Relaxed structures: Pnma MoO3(100) on Pnma NaMgF3(010)

2 cells of MoO3(100) on 1 of NaMgF3(010), with [01-1] along [001]; the film is strained by +3.1% and −3.4% in the plane and −0.4% along its normal. The learned potential PET-MAD placed the film on the substrate, for up to three pairs of terminations. DFT then relaxed up to 6 Å on each side of the interface, with the rest of the substrate held and the rest of the film rigid, and the same atoms of each slab alone.

The interface (30 F, 10 Mg, 12 Mo, 10 Na and 36 O atoms), relaxed in r2SCAN+rVV10:
98
Lattice="5.2688 0 0 0 5.4421 0 0 0 53.76" pbc="T T F"
F 3.044 2.548 7.303
F 4.857 5.267 7.304
Na 2.703 0.33 7.479
Na 5.2 3.05 7.475
F 1.023 1.641 8.848
F 1.608 4.364 8.849
Mg 0.01 0.006 9.203
Mg 2.622 2.728 9.202
F 3.666 1.087 9.581
F 4.236 3.808 9.583
F 0.498 0.169 11.113
Na 5.188 2.422 11.131
F 2.134 2.887 11.113
Na 2.712 5.144 11.129
F 3.683 1.101 12.636
F 4.22 3.822 12.636
Mg 0 0 13.017
Mg 2.634 2.721 13.017
F 1.048 1.62 13.397
F 1.586 4.341 13.397
Na 2.56 0.296 14.905
F 3.143 2.548 14.905
Na 0.074 3.017 14.905
F 4.76 5.269 14.905
F 1.048 1.62 16.412
F 1.586 4.341 16.412
Mg 0 0 16.793
Mg 2.634 2.721 16.793
F 3.683 1.101 17.174
F 4.22 3.822 17.174
F 0.509 0.173 18.681
Na 5.195 2.425 18.681
F 2.125 2.894 18.681
Na 2.708 5.146 18.681
F 3.686 1.103 20.185
F 4.211 3.823 20.184
Mg 2.633 2.713 20.583
Mg 5.261 5.434 20.583
F 1.049 1.608 20.994
F 1.575 4.328 20.998
F 3.152 2.551 22.48
F 4.732 5.266 22.478
Na 2.513 0.262 22.568
Na 0.101 2.982 22.559
F 1.11 1.54 24.07
F 1.494 4.263 24.088
Mg 5.188 0.003 24.359
Mg 2.684 2.726 24.358
F 3.676 1.119 24.8
F 4.191 3.841 24.813
O 0.169 0.127 26.596
O 2.331 2.767 26.576
Mo 5.146 0.012 28.233
Mo 2.464 2.718 28.236
O 3.929 4.178 28.353
O 1.306 1.455 28.643
O 3.971 1.504 28.664
O 1.334 4.22 28.769
O 5.235 0.102 30.597
O 2.691 2.903 30.609
O 2.649 0.225 30.819
O 0.084 2.872 30.822
Mo 4.134 1.627 31.09
Mo 1.5 4.355 31.087
O 4.051 1.554 32.753
O 1.417 4.275 32.753
O 1.415 1.558 33.338
O 4.05 4.279 33.338
Mo 1.488 1.631 35.008
Mo 4.122 4.351 35.008
O 0.124 0.099 35.277
O 2.758 2.82 35.277
O 2.692 0.084 35.493
O 0.058 2.805 35.493
O 1.356 1.438 37.376
O 3.99 4.159 37.376
O 3.932 1.417 37.593
O 1.297 4.138 37.593
Mo 5.179 2.629 37.863
Mo 2.545 5.35 37.863
O 5.253 2.701 39.533
O 2.619 5.422 39.533
O 2.618 2.703 40.125
O 5.252 5.424 40.125
Mo 2.535 2.64 41.792
Mo 5.169 5.361 41.792
O 1.351 1.356 42.071
O 3.985 4.077 42.071
O 4.017 1.393 42.271
O 1.382 4.115 42.271
O 0.057 0.031 44.178
O 2.691 2.752 44.178
O 2.738 0.066 44.398
O 0.104 2.787 44.398
Mo 4.14 1.542 44.67
Mo 1.505 4.263 44.67
O 4.068 1.466 46.33
O 1.433 4.187 46.33

The strained slab of Pnma MoO3(100) alone (12 Mo and 36 O atoms), relaxed in r2SCAN+rVV10:
48
Lattice="5.2688 0 0 0 5.4421 0 0 0 33.6" pbc="T T F"
O 5.196 0.06 6.977
O 2.561 2.78 6.977
Mo 2.487 2.712 8.638
Mo 5.122 5.433 8.638
O 1.337 1.389 8.912
O 3.971 4.111 8.913
O 3.99 1.444 9.123
O 1.357 4.166 9.123
O 0.044 0.087 11.027
O 2.676 2.806 11.027
O 2.738 0.108 11.232
O 0.106 2.828 11.233
Mo 4.097 1.637 11.51
Mo 1.462 4.358 11.51
O 4.028 1.556 13.175
O 1.394 4.277 13.175
O 1.392 1.56 13.76
O 4.027 4.281 13.76
Mo 1.465 1.632 15.43
Mo 4.099 4.353 15.43
O 0.101 0.101 15.699
O 2.735 2.821 15.699
O 2.669 0.085 15.915
O 0.035 2.807 15.915
O 1.333 1.44 17.798
O 3.967 4.161 17.798
O 3.909 1.418 18.016
O 1.274 4.139 18.016
Mo 5.156 2.631 18.286
Mo 2.522 5.352 18.286
O 5.23 2.703 19.955
O 2.596 5.424 19.955
O 2.595 2.704 20.547
O 5.229 5.425 20.547
Mo 2.512 2.642 22.214
Mo 5.146 5.363 22.214
O 1.328 1.357 22.493
O 3.962 4.079 22.493
O 3.994 1.395 22.693
O 1.359 4.116 22.693
O 0.034 0.033 24.601
O 2.668 2.754 24.601
O 2.715 0.067 24.82
O 0.081 2.788 24.82
Mo 4.117 1.543 25.092
Mo 1.482 4.264 25.092
O 4.045 1.467 26.752
O 1.41 4.188 26.752

The interface (30 F, 10 Mg, 12 Mo, 10 Na and 36 O atoms), relaxed in r2SCAN+rVV10:
98
Lattice="5.2688 0 0 0 5.4421 0 0 0 53.76" pbc="T T F"
F 3.749 1.197 7.142
F 4.151 3.922 7.131
Mg 5.191 0.027 7.599
Mg 2.713 2.751 7.599
F 1.153 1.542 7.832
F 1.48 4.262 7.83
Na 2.526 0.273 9.392
Na 0.113 2.989 9.391
F 3.151 2.574 9.475
F 4.751 5.287 9.475
F 1.056 1.612 10.956
F 1.578 4.332 10.956
Mg 2.636 2.719 11.371
Mg 5.268 5.439 11.371
F 3.689 1.108 11.757
F 4.214 3.83 11.763
F 0.509 0.173 13.266
Na 5.195 2.425 13.266
F 2.125 2.894 13.266
Na 2.708 5.146 13.266
F 3.683 1.101 14.774
F 4.22 3.822 14.774
Mg 0 0 15.154
Mg 2.634 2.721 15.154
F 1.048 1.62 15.535
F 1.586 4.341 15.535
Na 2.56 0.296 17.043
F 3.143 2.548 17.043
Na 0.074 3.017 17.043
F 4.76 5.269 17.043
F 1.048 1.62 18.55
F 1.586 4.341 18.55
Mg 0 0 18.931
Mg 2.634 2.721 18.931
F 3.683 1.101 19.311
F 4.22 3.822 19.311
F 0.484 0.173 20.839
Na 5.193 2.437 20.838
F 2.142 2.895 20.837
Na 2.702 5.158 20.835
F 3.657 1.101 22.384
F 4.229 3.822 22.384
Mg 0.003 0.022 22.761
Mg 2.613 2.743 22.76
F 1.002 1.672 23.078
F 1.612 4.392 23.081
Na 2.7 0.332 24.47
Na 5.182 3.053 24.468
F 3.014 2.558 24.665
F 4.86 5.28 24.666
O 5.166 2.575 26.838
O 2.349 5.335 26.826
Mo 4.993 2.655 28.492
Mo 2.34 5.383 28.49
O 3.809 3.952 28.709
O 1.182 1.233 28.822
O 3.846 1.181 28.955
O 1.21 3.907 28.992
O 5.136 2.561 30.869
O 2.538 5.249 30.875
O 2.555 2.493 31.077
O 5.219 5.245 31.079
Mo 3.982 1.029 31.355
Mo 1.347 3.748 31.353
O 3.907 1.106 33.018
O 1.272 3.828 33.018
O 1.271 1.103 33.603
O 3.905 3.824 33.603
Mo 1.343 1.03 35.273
Mo 3.978 3.751 35.273
O 5.248 2.562 35.542
O 2.614 5.283 35.542
O 2.547 2.577 35.758
O 5.182 5.298 35.758
O 1.212 1.223 37.641
O 3.846 3.944 37.641
O 3.787 1.244 37.858
O 1.153 3.965 37.858
Mo 5.034 0.032 38.128
Mo 2.4 2.753 38.128
O 2.474 2.681 39.798
O 5.108 5.402 39.798
O 5.108 2.679 40.39
O 2.473 5.4 40.39
Mo 2.39 0.021 42.057
Mo 5.025 2.742 42.057
O 1.206 1.305 42.336
O 3.841 4.026 42.336
O 3.872 1.267 42.536
O 1.238 3.988 42.536
O 5.181 2.629 44.443
O 2.546 5.35 44.443
O 2.594 2.595 44.663
O 5.228 5.316 44.663
Mo 3.995 1.119 44.935
Mo 1.361 3.84 44.935
O 3.923 1.195 46.595
O 1.289 3.916 46.595
